Relaxed structures from a DFT study of the N vacancy at the inversion domain boundary of the type IDB* on (10-10) in GaN (P63mc)

They can include metastable forms and reference structures, such as a clean host or a free molecule. Learned potentials proposed many of the starting structures, and made any amorphous part.

A guest at one site (Ga144N143, charge +1), relaxed in r2SCAN:
287
Lattice="9.551 0 0 0 10.3685 0 0 0 33.1744" pbc="T T T"
N -0.001 3.201 0.88
N 3.184 3.201 0.88
N 6.367 3.2 0.884
Ga -0.001 5.155 0.869
Ga 3.184 5.155 0.869
Ga 6.367 5.154 0.87
N -0.001 8.385 0.881
N 3.184 8.385 0.881
N 6.367 8.386 0.885
Ga 0 10.338 0.873
Ga 3.184 10.338 0.873
Ga 6.367 10.339 0.882
N 1.592 0.61 1.803
N 4.771 0.608 1.813
N 7.964 0.608 1.813
Ga 1.592 2.563 1.783
Ga 4.775 2.562 1.789
Ga 7.96 2.562 1.789
N 1.592 5.793 1.797
N 4.775 5.793 1.798
N 7.959 5.793 1.798
Ga 1.592 7.744 1.784
Ga 4.775 7.746 1.789
Ga 7.96 7.746 1.789
N 1.592 3.203 3.636
N 4.773 3.199 3.641
N 7.962 3.199 3.641
Ga 1.592 5.159 3.625
Ga 4.777 5.156 3.626
Ga 7.958 5.156 3.626
N 1.592 8.385 3.635
N 4.774 8.386 3.643
N 7.961 8.386 3.643
Ga 1.592 10.335 3.626
Ga 4.775 10.336 3.643
Ga 7.96 10.336 3.643
Ga 0.004 2.557 4.531
Ga 3.18 2.557 4.531
Ga 6.367 2.558 4.54
Ga 0.003 7.746 4.539
Ga 3.181 7.746 4.539
Ga 6.367 7.737 4.543
N 0.018 0.608 4.582
N 3.166 0.608 4.582
N 6.367 0.609 4.561
N 0 5.795 4.552
N 3.183 5.795 4.552
N 6.367 5.789 4.554
N 3.188 3.199 6.387
N 6.367 3.205 6.389
N 9.547 3.199 6.387
Ga 3.198 5.17 6.385
Ga 6.367 5.154 6.394
Ga 9.537 5.17 6.385
N 0.014 8.398 6.4
N 3.169 8.398 6.4
N 6.367 8.392 6.391
Ga 0.036 10.338 6.417
Ga 3.148 10.338 6.417
Ga 6.367 10.33 6.391
N 4.755 0.591 7.28
N 7.98 0.591 7.28
Ga 4.784 2.574 7.279
Ga 7.951 2.574 7.279
Ga 1.592 2.77 7.3
N 1.592 5.742 7.286
N 4.776 5.783 7.279
N 7.958 5.783 7.279
Ga 1.592 7.732 7.283
Ga 4.778 7.767 7.282
Ga 7.957 7.767 7.282
Ga 1.592 0.643 9.174
Ga 4.78 0.651 9.231
Ga 7.955 0.651 9.231
N 1.592 2.607 9.185
N 4.779 2.63 9.216
N 7.955 2.63 9.216
Ga 1.592 5.835 9.24
Ga 4.776 5.838 9.229
Ga 7.959 5.838 9.229
N 1.592 7.809 9.218
N 4.775 7.818 9.221
N 7.96 7.818 9.221
N 0.015 0.022 10.078
N 3.169 0.022 10.078
N 6.367 0.018 10.107
Ga 3.201 3.255 10.109
Ga 6.367 3.265 10.109
Ga 9.534 3.255 10.109
N 0.002 5.194 10.108
N 3.182 5.194 10.108
N 6.367 5.207 10.109
Ga 0.001 8.439 10.103
Ga 3.182 8.439 10.103
Ga 6.367 8.441 10.11
N 0.005 2.617 11.936
N 3.179 2.617 11.936
N 6.367 2.621 11.943
N 0.001 7.806 11.94
N 3.183 7.806 11.94
N 6.367 7.805 11.946
Ga 0.008 0.67 11.952
Ga 3.176 0.67 11.952
Ga 6.367 0.672 11.958
Ga 0 5.855 11.961
Ga 3.184 5.855 11.961
Ga 6.367 5.856 11.961
N 4.77 0.027 12.849
N 7.965 0.027 12.849
N 1.592 0.024 12.856
Ga 1.592 3.26 12.87
Ga 4.775 3.257 12.869
Ga 7.959 3.257 12.869
N 1.592 5.212 12.862
N 4.774 5.21 12.861
N 7.96 5.21 12.861
Ga 1.592 8.438 12.87
Ga 4.775 8.44 12.869
Ga 7.96 8.44 12.869
Ga 1.592 0.666 14.709
Ga 4.773 0.666 14.705
Ga 7.962 0.666 14.705
N 1.592 2.619 14.697
N 4.774 2.619 14.697
N 7.961 2.619 14.697
Ga 1.592 5.851 14.712
Ga 4.775 5.851 14.711
Ga 7.96 5.851 14.711
N 1.592 7.804 14.7
N 4.775 7.804 14.699
N 7.96 7.804 14.699
N 0 0.027 15.616
N 3.183 0.027 15.616
N 6.367 0.027 15.611
Ga 0 3.258 15.627
Ga 3.183 3.258 15.627
Ga 6.367 3.257 15.624
N 0 5.211 15.619
N 3.184 5.211 15.619
N 6.367 5.211 15.618
Ga 0 8.442 15.627
Ga 3.184 8.442 15.627
Ga 6.367 8.442 15.625
Ga 0 0.667 17.464
Ga 3.184 0.667 17.464
Ga 6.367 0.666 17.461
N 0 2.62 17.457
N 3.183 2.62 17.457
N 6.367 2.62 17.455
Ga 0 5.851 17.466
Ga 3.184 5.851 17.466
Ga 6.367 5.851 17.465
N 0 7.804 17.458
N 3.184 7.804 17.458
N 6.367 7.804 17.457
N 1.592 0.029 18.376
N 4.776 0.029 18.375
N 7.959 0.029 18.375
Ga 1.592 3.26 18.382
Ga 4.776 3.26 18.381
Ga 7.959 3.26 18.381
N 1.592 5.213 18.378
N 4.776 5.213 18.377
N 7.959 5.213 18.377
Ga 1.592 8.444 18.382
Ga 4.776 8.444 18.381
Ga 7.959 8.444 18.381
Ga 1.592 0.667 20.222
Ga 4.776 0.667 20.221
Ga 7.959 0.667 20.221
N 1.592 2.622 20.216
N 4.776 2.622 20.215
N 7.959 2.622 20.215
Ga 1.592 5.852 20.223
Ga 4.776 5.852 20.223
Ga 7.959 5.852 20.223
N 1.592 7.806 20.216
N 4.776 7.806 20.216
N 7.959 7.806 20.216
N 0 0.032 21.135
N 3.184 0.032 21.135
N 6.367 0.032 21.136
Ga 0 3.266 21.131
Ga 3.184 3.266 21.131
Ga 6.367 3.266 21.131
N 0 5.216 21.136
N 3.184 5.216 21.136
N 6.367 5.216 21.136
Ga 0 8.45 21.131
Ga 3.184 8.45 21.131
Ga 6.367 8.45 21.131
Ga 0 0.672 22.986
Ga 3.184 0.672 22.986
Ga 6.367 0.672 22.986
N 0 2.617 22.971
N 3.184 2.617 22.971
N 6.367 2.617 22.971
Ga 0 5.856 22.986
Ga 3.184 5.856 22.986
Ga 6.367 5.856 22.986
N 0 7.801 22.971
N 3.184 7.801 22.971
N 6.367 7.801 22.971
N 1.592 0.045 23.867
N 4.776 0.045 23.867
N 7.959 0.045 23.867
Ga 1.592 3.248 23.859
Ga 4.775 3.248 23.859
Ga 7.959 3.248 23.859
N 1.592 5.229 23.867
N 4.775 5.229 23.867
N 7.959 5.229 23.867
Ga 1.592 8.432 23.859
Ga 4.775 8.432 23.859
Ga 7.959 8.432 23.859
N 1.592 3.185 25.807
N 4.775 3.185 25.807
N 7.959 3.185 25.807
Ga 1.592 5.166 25.813
Ga 4.775 5.166 25.813
Ga 7.959 5.166 25.813
N 1.592 8.37 25.807
N 4.775 8.37 25.807
N 7.959 8.37 25.807
Ga 1.592 10.351 25.813
Ga 4.775 10.351 25.813
Ga 7.959 10.351 25.813
N 0 0.613 26.704
N 3.184 0.613 26.704
N 6.367 0.613 26.703
Ga 0 2.558 26.686
Ga 3.184 2.558 26.686
Ga 6.367 2.558 26.686
N 0 5.797 26.702
N 3.184 5.797 26.702
N 6.367 5.797 26.702
Ga 0 7.742 26.686
Ga 3.184 7.742 26.686
Ga 6.367 7.742 26.686
N 0 3.197 28.538
N 3.184 3.197 28.538
N 6.367 3.198 28.537
Ga 0 5.147 28.54
Ga 3.184 5.147 28.54
Ga 6.367 5.147 28.54
N 0 8.382 28.538
N 3.184 8.382 28.538
N 6.367 8.382 28.538
Ga 0 10.332 28.542
Ga 3.184 10.332 28.542
Ga 6.367 10.332 28.541
Ga 1.592 2.562 29.449
Ga 4.776 2.562 29.449
Ga 7.959 2.562 29.449
Ga 1.592 7.746 29.449
Ga 4.776 7.746 29.449
Ga 7.959 7.746 29.449
N 1.592 0.607 29.459
N 4.776 0.607 29.46
N 7.959 0.607 29.46
N 1.592 5.792 29.457
N 4.776 5.792 29.457
N 7.959 5.792 29.457
N 1.592 3.2 31.297
N 4.776 3.2 31.297
N 7.958 3.2 31.297
Ga 1.592 5.153 31.289
Ga 4.776 5.153 31.289
Ga 7.959 5.153 31.289
N 1.592 8.384 31.297
N 4.776 8.385 31.297
N 7.958 8.385 31.297
Ga 1.592 10.337 31.292
Ga 4.776 10.337 31.293
Ga 7.958 10.337 31.293
N 0 0.608 32.219
N 3.184 0.608 32.219
N 6.367 0.608 32.225
Ga 0 2.562 32.206
Ga 3.184 2.562 32.206
Ga 6.367 2.562 32.208
N 0 5.793 32.214
N 3.184 5.793 32.214
N 6.367 5.793 32.216
Ga 0 7.746 32.206
Ga 3.184 7.746 32.206
Ga 6.367 7.747 32.209

A guest at one site (Ga144N143, charge +1), relaxed in r2SCAN:
287
Lattice="9.551 0 0 0 10.3685 0 0 0 33.1744" pbc="T T T"
N 0 3.187 0.882
N 3.182 3.19 0.885
N 6.368 3.19 0.885
Ga 0 5.142 0.87
Ga 3.184 5.145 0.871
Ga 6.367 5.145 0.871
N 0 8.371 0.879
N 3.182 8.372 0.881
N 6.368 8.372 0.881
Ga 0 10.322 0.867
Ga 3.185 10.325 0.868
Ga 6.366 10.325 0.868
N 1.59 0.594 1.8
N 4.775 0.596 1.796
N 7.96 0.594 1.8
Ga 1.592 2.543 1.776
Ga 4.775 2.547 1.788
Ga 7.958 2.543 1.776
N 1.589 5.777 1.804
N 4.775 5.78 1.799
N 7.961 5.777 1.804
Ga 1.591 7.731 1.786
Ga 4.775 7.733 1.788
Ga 7.96 7.731 1.786
N 1.589 3.189 3.649
N 4.775 3.19 3.637
N 7.961 3.189 3.649
Ga 1.599 5.147 3.632
Ga 4.775 5.147 3.63
Ga 7.952 5.147 3.632
N 1.586 8.364 3.639
N 4.775 8.372 3.636
N 7.964 8.364 3.639
Ga 1.601 10.317 3.625
Ga 4.775 10.324 3.625
Ga 7.949 10.317 3.625
N 3.184 0.594 4.549
N 6.367 0.594 4.549
Ga 0 2.512 4.472
Ga 3.19 2.538 4.541
Ga 6.361 2.538 4.541
Ga 0 7.723 4.549
Ga 3.185 7.733 4.544
Ga 6.365 7.733 4.544
N 0 0.594 4.556
N 0 5.746 4.576
N 3.183 5.782 4.556
N 6.367 5.782 4.556
N 3.167 3.205 6.379
N 6.384 3.205 6.379
Ga 0 5.157 6.421
Ga 3.192 5.15 6.396
Ga 6.359 5.15 6.396
N 0 8.376 6.389
N 3.177 8.388 6.389
N 6.374 8.388 6.389
Ga 0 10.317 6.398
Ga 3.183 10.337 6.394
Ga 6.368 10.337 6.394
N 1.577 0.621 7.262
N 4.775 0.595 7.274
N 7.973 0.621 7.262
Ga 1.563 2.596 7.265
Ga 4.775 2.572 7.279
Ga 7.988 2.596 7.265
N 1.588 5.745 7.29
N 7.963 5.745 7.29
N 4.775 5.779 7.282
Ga 1.592 7.755 7.28
Ga 4.775 7.766 7.279
Ga 7.959 7.755 7.28
Ga 1.587 0.673 9.225
Ga 4.775 0.661 9.229
Ga 7.963 0.673 9.225
N 4.775 2.645 9.211
N 1.581 2.659 9.2
N 7.97 2.659 9.2
Ga 1.592 5.845 9.25
Ga 7.959 5.845 9.25
Ga 4.775 5.853 9.236
N 1.592 7.822 9.212
N 4.775 7.833 9.216
N 7.959 7.822 9.212
N 0 0.035 10.102
N 3.177 0.037 10.101
N 6.374 0.037 10.101
Ga 0 3.279 10.118
Ga 3.186 3.279 10.1
Ga 6.364 3.279 10.1
N 0 5.219 10.121
N 3.186 5.219 10.114
N 6.365 5.219 10.114
Ga 0 8.456 10.104
Ga 3.183 8.458 10.105
Ga 6.368 8.458 10.105
N 0 2.632 11.944
N 3.18 2.634 11.934
N 6.371 2.634 11.934
N 0 7.821 11.942
N 3.183 7.82 11.942
N 6.368 7.82 11.942
Ga 0 0.682 11.961
Ga 3.182 0.684 11.957
Ga 6.369 0.684 11.957
Ga 0 5.872 11.972
Ga 3.184 5.871 11.966
Ga 6.366 5.87 11.966
N 1.592 0.041 12.861
N 4.775 0.042 12.856
N 7.959 0.041 12.861
Ga 1.593 3.271 12.871
Ga 4.775 3.27 12.864
Ga 7.958 3.271 12.871
N 1.593 5.225 12.866
N 4.775 5.224 12.864
N 7.958 5.225 12.866
Ga 1.592 8.455 12.871
Ga 4.775 8.455 12.869
Ga 7.959 8.455 12.871
Ga 1.592 0.678 14.711
Ga 4.775 0.678 14.708
Ga 7.959 0.678 14.711
N 1.592 2.631 14.7
N 4.775 2.631 14.696
N 7.959 2.631 14.7
Ga 1.592 5.863 14.715
Ga 4.775 5.863 14.713
Ga 7.959 5.863 14.715
N 1.592 7.816 14.701
N 4.775 7.816 14.7
N 7.959 7.816 14.701
N 0 0.038 15.62
N 3.184 0.038 15.619
N 6.367 0.038 15.619
Ga 0 3.269 15.627
Ga 3.184 3.269 15.626
Ga 6.366 3.269 15.626
N 0 5.222 15.622
N 3.184 5.222 15.622
N 6.367 5.222 15.622
Ga 0 8.454 15.628
Ga 3.184 8.453 15.627
Ga 6.367 8.453 15.627
Ga 0 0.676 17.466
Ga 3.184 0.676 17.465
Ga 6.367 0.676 17.465
N 0 2.629 17.459
N 3.184 2.629 17.458
N 6.367 2.629 17.458
Ga 0 5.86 17.468
Ga 3.184 5.86 17.467
Ga 6.367 5.86 17.467
N 0 7.813 17.459
N 3.184 7.814 17.459
N 6.367 7.814 17.459
N 1.592 0.037 18.378
N 4.775 0.037 18.378
N 7.959 0.037 18.378
Ga 1.592 3.268 18.381
Ga 4.775 3.268 18.382
Ga 7.959 3.268 18.381
N 1.592 5.221 18.38
N 4.775 5.221 18.38
N 7.959 5.221 18.38
Ga 1.592 8.453 18.382
Ga 4.775 8.453 18.382
Ga 7.959 8.453 18.382
Ga 1.592 0.674 20.223
Ga 4.775 0.674 20.223
Ga 7.959 0.674 20.223
N 1.592 2.628 20.217
N 4.775 2.628 20.217
N 7.959 2.628 20.217
Ga 1.592 5.858 20.224
Ga 4.775 5.858 20.224
Ga 7.959 5.858 20.224
N 1.592 7.812 20.217
N 4.775 7.812 20.218
N 7.959 7.812 20.217
N 0 0.037 21.137
N 3.184 0.037 21.137
N 6.367 0.037 21.137
Ga 0 3.271 21.131
Ga 3.183 3.272 21.131
Ga 6.367 3.272 21.131
N 0 5.221 21.138
N 3.183 5.221 21.138
N 6.367 5.221 21.138
Ga 0 8.456 21.131
Ga 3.183 8.456 21.131
Ga 6.367 8.456 21.131
Ga 0 0.675 22.986
Ga 3.183 0.675 22.986
Ga 6.367 0.675 22.986
N 0 2.62 22.972
N 3.183 2.62 22.972
N 6.367 2.62 22.972
Ga 0 5.859 22.986
Ga 3.183 5.86 22.986
Ga 6.367 5.86 22.986
N 0 7.804 22.972
N 3.183 7.804 22.972
N 6.367 7.804 22.972
N 1.592 0.047 23.868
N 4.775 0.047 23.868
N 7.959 0.047 23.868
Ga 1.592 3.25 23.858
Ga 4.775 3.25 23.858
Ga 7.959 3.25 23.858
N 1.592 5.232 23.869
N 4.775 5.232 23.869
N 7.959 5.232 23.869
Ga 1.592 8.435 23.858
Ga 4.775 8.435 23.858
Ga 7.959 8.435 23.858
N 1.592 3.185 25.808
N 4.775 3.185 25.807
N 7.959 3.185 25.808
Ga 1.592 5.166 25.813
Ga 4.775 5.166 25.813
Ga 7.959 5.166 25.813
N 1.592 8.369 25.807
N 4.775 8.369 25.807
N 7.959 8.369 25.807
Ga 1.592 10.35 25.812
Ga 4.775 10.35 25.812
Ga 7.959 10.35 25.812
N 0 0.611 26.703
N 3.183 0.611 26.704
N 6.367 0.611 26.704
Ga 0 2.556 26.684
Ga 3.183 2.556 26.684
Ga 6.367 2.556 26.684
N 0 5.795 26.704
N 3.183 5.795 26.704
N 6.367 5.795 26.704
Ga 0 7.74 26.684
Ga 3.183 7.74 26.684
Ga 6.367 7.74 26.684
N 0 3.193 28.538
N 3.184 3.193 28.539
N 6.367 3.193 28.539
Ga 0 5.143 28.539
Ga 3.183 5.143 28.54
Ga 6.367 5.143 28.54
N 0 8.377 28.538
N 3.184 8.377 28.538
N 6.367 8.377 28.538
Ga 0 10.327 28.539
Ga 3.183 10.327 28.539
Ga 6.367 10.327 28.539
Ga 1.592 2.555 29.447
Ga 4.775 2.556 29.448
Ga 7.959 2.555 29.447
Ga 1.592 7.74 29.447
Ga 4.775 7.74 29.447
Ga 7.959 7.74 29.447
N 1.591 0.601 29.457
N 4.775 0.601 29.458
N 7.959 0.601 29.457
N 1.591 5.785 29.458
N 4.775 5.785 29.459
N 7.959 5.785 29.458
N 1.592 3.191 31.298
N 4.775 3.192 31.3
N 7.959 3.191 31.298
Ga 1.592 5.144 31.289
Ga 4.775 5.145 31.29
Ga 7.959 5.144 31.289
N 1.592 8.375 31.296
N 4.775 8.375 31.297
N 7.959 8.375 31.296
Ga 1.592 10.328 31.287
Ga 4.775 10.328 31.288
Ga 7.959 10.328 31.287
N 0 0.598 32.216
N 3.183 0.599 32.216
N 6.368 0.599 32.216
Ga 0 2.551 32.202
Ga 3.183 2.551 32.205
Ga 6.367 2.551 32.205
N 0 5.782 32.217
N 3.183 5.782 32.217
N 6.368 5.782 32.217
Ga 0 7.735 32.203
Ga 3.183 7.736 32.205
Ga 6.367 7.736 32.205

A guest at one site (Ga144N143, charge +1), relaxed in r2SCAN:
287
Lattice="9.551 0 0 0 10.3685 0 0 0 33.1744" pbc="T T T"
N 0 3.196 0.875
N 3.183 3.194 0.879
N 6.368 3.194 0.879
Ga 3.184 5.149 0.868
Ga 6.367 5.149 0.868
Ga 0 5.151 0.866
N 0 8.378 0.876
N 3.182 8.379 0.882
N 6.369 8.379 0.882
Ga 0 10.327 0.861
Ga 3.187 10.328 0.871
Ga 6.364 10.328 0.871
N 1.58 0.604 1.808
N 4.775 0.603 1.799
N 7.971 0.604 1.808
Ga 1.59 2.558 1.776
Ga 4.775 2.557 1.786
Ga 7.96 2.558 1.776
N 1.591 5.785 1.8
N 4.775 5.784 1.795
N 7.96 5.785 1.8
Ga 1.589 7.739 1.783
Ga 4.775 7.735 1.787
Ga 7.962 7.739 1.783
N 1.588 3.174 3.633
N 4.775 3.192 3.633
N 7.963 3.174 3.633
Ga 1.592 5.149 3.63
Ga 7.959 5.149 3.63
Ga 4.775 5.15 3.628
N 1.581 8.392 3.64
N 4.775 8.378 3.634
N 7.97 8.392 3.64
Ga 1.592 10.335 3.627
Ga 4.775 10.326 3.623
Ga 7.959 10.335 3.627
Ga 0 2.564 4.535
Ga 3.19 2.554 4.547
Ga 6.361 2.554 4.547
N 0 5.777 4.55
N 3.18 5.784 4.548
N 6.371 5.784 4.548
Ga 0 7.722 4.542
Ga 3.186 7.734 4.547
Ga 6.365 7.734 4.547
N 3.17 0.601 4.553
N 6.381 0.601 4.553
N 0 3.179 6.369
N 3.184 3.203 6.381
N 6.367 3.203 6.381
Ga 0 5.144 6.397
Ga 3.186 5.149 6.4
Ga 6.365 5.149 6.4
N 0 8.388 6.375
N 3.184 8.384 6.383
N 6.367 8.384 6.383
Ga 3.19 10.324 6.402
Ga 6.361 10.324 6.402
Ga 0 10.306 6.463
N 1.59 0.597 7.259
N 4.775 0.594 7.273
N 7.961 0.597 7.259
Ga 1.599 2.581 7.276
Ga 4.775 2.578 7.278
Ga 7.952 2.581 7.276
N 1.588 5.768 7.276
N 4.775 5.775 7.277
N 7.963 5.768 7.276
Ga 1.6 7.748 7.278
Ga 7.951 7.748 7.278
Ga 4.775 7.754 7.28
Ga 1.591 0.663 9.24
Ga 4.775 0.659 9.231
Ga 7.96 0.663 9.24
N 1.592 2.638 9.209
N 4.775 2.638 9.214
N 7.959 2.638 9.209
Ga 1.591 5.84 9.235
Ga 4.775 5.841 9.233
Ga 7.96 5.84 9.235
N 1.591 7.822 9.212
N 4.775 7.823 9.215
N 7.96 7.822 9.212
N 0 0.025 10.105
N 3.182 0.026 10.104
N 6.369 0.026 10.104
Ga 0 3.267 10.106
Ga 3.185 3.267 10.106
Ga 6.366 3.267 10.106
N 0 5.209 10.111
N 3.183 5.21 10.11
N 6.368 5.21 10.11
Ga 0 8.447 10.106
Ga 3.184 8.449 10.105
Ga 6.367 8.449 10.105
N 0 2.626 11.941
N 3.183 2.627 11.941
N 6.368 2.627 11.941
N 0 7.811 11.942
N 3.183 7.812 11.942
N 6.368 7.812 11.942
Ga 0 0.677 11.963
Ga 3.183 0.677 11.96
Ga 6.367 0.677 11.96
Ga 0 5.861 11.963
Ga 3.183 5.862 11.962
Ga 6.367 5.862 11.962
N 1.592 0.033 12.861
N 4.775 0.033 12.86
N 7.959 0.033 12.861
Ga 1.592 3.264 12.869
Ga 4.775 3.263 12.868
Ga 7.959 3.264 12.869
N 1.592 5.217 12.863
N 4.775 5.218 12.863
N 7.959 5.217 12.863
Ga 1.592 8.447 12.869
Ga 4.775 8.447 12.868
Ga 7.959 8.447 12.869
Ga 1.592 0.673 14.71
Ga 4.775 0.673 14.709
Ga 7.959 0.673 14.71
N 1.592 2.625 14.701
N 4.775 2.625 14.7
N 7.959 2.625 14.701
Ga 1.592 5.857 14.711
Ga 4.775 5.857 14.71
Ga 7.959 5.857 14.711
N 1.592 7.81 14.701
N 4.775 7.81 14.7
N 7.959 7.81 14.701
N 0 0.033 15.62
N 3.184 0.033 15.62
N 6.367 0.033 15.62
Ga 0 3.264 15.626
Ga 3.184 3.264 15.626
Ga 6.367 3.264 15.626
N 0 5.217 15.621
N 3.184 5.217 15.621
N 6.367 5.217 15.621
Ga 0 8.448 15.626
Ga 3.184 8.448 15.626
Ga 6.367 8.448 15.626
Ga 0 0.672 17.465
Ga 3.184 0.672 17.464
Ga 6.367 0.672 17.464
N 0 2.625 17.459
N 3.184 2.625 17.459
N 6.367 2.625 17.459
Ga 0 5.856 17.465
Ga 3.184 5.856 17.465
Ga 6.367 5.856 17.465
N 0 7.81 17.459
N 3.184 7.81 17.459
N 6.367 7.81 17.459
N 1.592 0.034 18.379
N 4.775 0.034 18.379
N 7.959 0.034 18.379
Ga 1.592 3.265 18.38
Ga 4.775 3.265 18.38
Ga 7.959 3.265 18.38
N 1.592 5.218 18.379
N 4.775 5.218 18.379
N 7.959 5.218 18.379
Ga 1.592 8.45 18.38
Ga 4.775 8.45 18.38
Ga 7.959 8.45 18.38
Ga 1.592 0.672 20.221
Ga 4.775 0.672 20.221
Ga 7.959 0.672 20.221
N 1.592 2.627 20.217
N 4.775 2.627 20.217
N 7.959 2.627 20.217
Ga 1.592 5.857 20.221
Ga 4.775 5.857 20.221
Ga 7.959 5.857 20.221
N 1.592 7.811 20.218
N 4.775 7.811 20.217
N 7.959 7.811 20.218
N 0 0.036 21.137
N 3.184 0.036 21.137
N 6.367 0.036 21.137
Ga 0 3.271 21.129
Ga 3.184 3.271 21.129
Ga 6.367 3.271 21.129
N 0 5.221 21.137
N 3.184 5.221 21.137
N 6.367 5.221 21.137
Ga 0 8.455 21.129
Ga 3.184 8.455 21.129
Ga 6.367 8.455 21.129
Ga 0 0.676 22.984
Ga 3.184 0.676 22.984
Ga 6.367 0.676 22.984
N 0 2.621 22.972
N 3.184 2.621 22.971
N 6.367 2.621 22.971
Ga 0 5.86 22.984
Ga 3.184 5.86 22.984
Ga 6.367 5.86 22.984
N 0 7.805 22.972
N 3.184 7.805 22.972
N 6.367 7.805 22.972
N 1.592 0.049 23.868
N 4.775 0.049 23.868
N 7.959 0.049 23.868
Ga 1.592 3.252 23.856
Ga 4.775 3.252 23.856
Ga 7.959 3.252 23.856
N 1.592 5.233 23.867
N 4.775 5.233 23.867
N 7.959 5.233 23.867
Ga 1.592 8.436 23.856
Ga 4.775 8.436 23.856
Ga 7.959 8.436 23.856
N 1.592 3.187 25.807
N 4.775 3.187 25.806
N 7.959 3.187 25.807
Ga 1.592 5.169 25.81
Ga 4.775 5.169 25.81
Ga 7.959 5.169 25.81
N 1.592 8.372 25.807
N 4.775 8.372 25.807
N 7.959 8.372 25.807
Ga 1.592 10.353 25.811
Ga 4.775 10.353 25.811
Ga 7.959 10.353 25.811
N 0 0.614 26.703
N 3.184 0.614 26.704
N 6.367 0.614 26.704
Ga 0 2.559 26.682
Ga 3.184 2.559 26.682
Ga 6.367 2.559 26.682
N 0 5.799 26.702
N 3.184 5.799 26.703
N 6.367 5.799 26.703
Ga 0 7.743 26.682
Ga 3.184 7.743 26.682
Ga 6.367 7.743 26.682
N 0 3.197 28.537
N 3.184 3.197 28.537
N 6.367 3.197 28.537
Ga 0 5.146 28.536
Ga 3.184 5.147 28.537
Ga 6.367 5.147 28.537
N 0 8.381 28.537
N 3.184 8.381 28.538
N 6.367 8.381 28.538
Ga 0 10.331 28.537
Ga 3.184 10.331 28.538
Ga 6.367 10.331 28.538
Ga 1.592 2.56 29.444
Ga 4.775 2.56 29.445
Ga 7.959 2.56 29.444
Ga 1.592 7.744 29.444
Ga 4.775 7.744 29.446
Ga 7.959 7.744 29.444
N 1.592 0.605 29.458
N 4.775 0.605 29.461
N 7.959 0.605 29.458
N 1.592 5.79 29.456
N 4.775 5.79 29.457
N 7.959 5.79 29.456
N 1.592 3.196 31.294
N 4.775 3.196 31.296
N 7.958 3.196 31.294
Ga 1.592 5.149 31.285
Ga 4.775 5.149 31.287
Ga 7.959 5.149 31.285
N 1.592 8.381 31.295
N 4.775 8.381 31.298
N 7.959 8.381 31.295
Ga 1.592 10.333 31.286
Ga 4.775 10.333 31.291
Ga 7.959 10.333 31.286
N 0 0.605 32.216
N 3.18 0.604 32.222
N 6.37 0.604 32.222
Ga 0 2.559 32.198
Ga 3.183 2.558 32.202
Ga 6.367 2.558 32.202
N 0 5.788 32.213
N 3.183 5.788 32.214
N 6.368 5.788 32.214
Ga 0 7.739 32.198
Ga 3.183 7.741 32.203
Ga 6.368 7.741 32.203
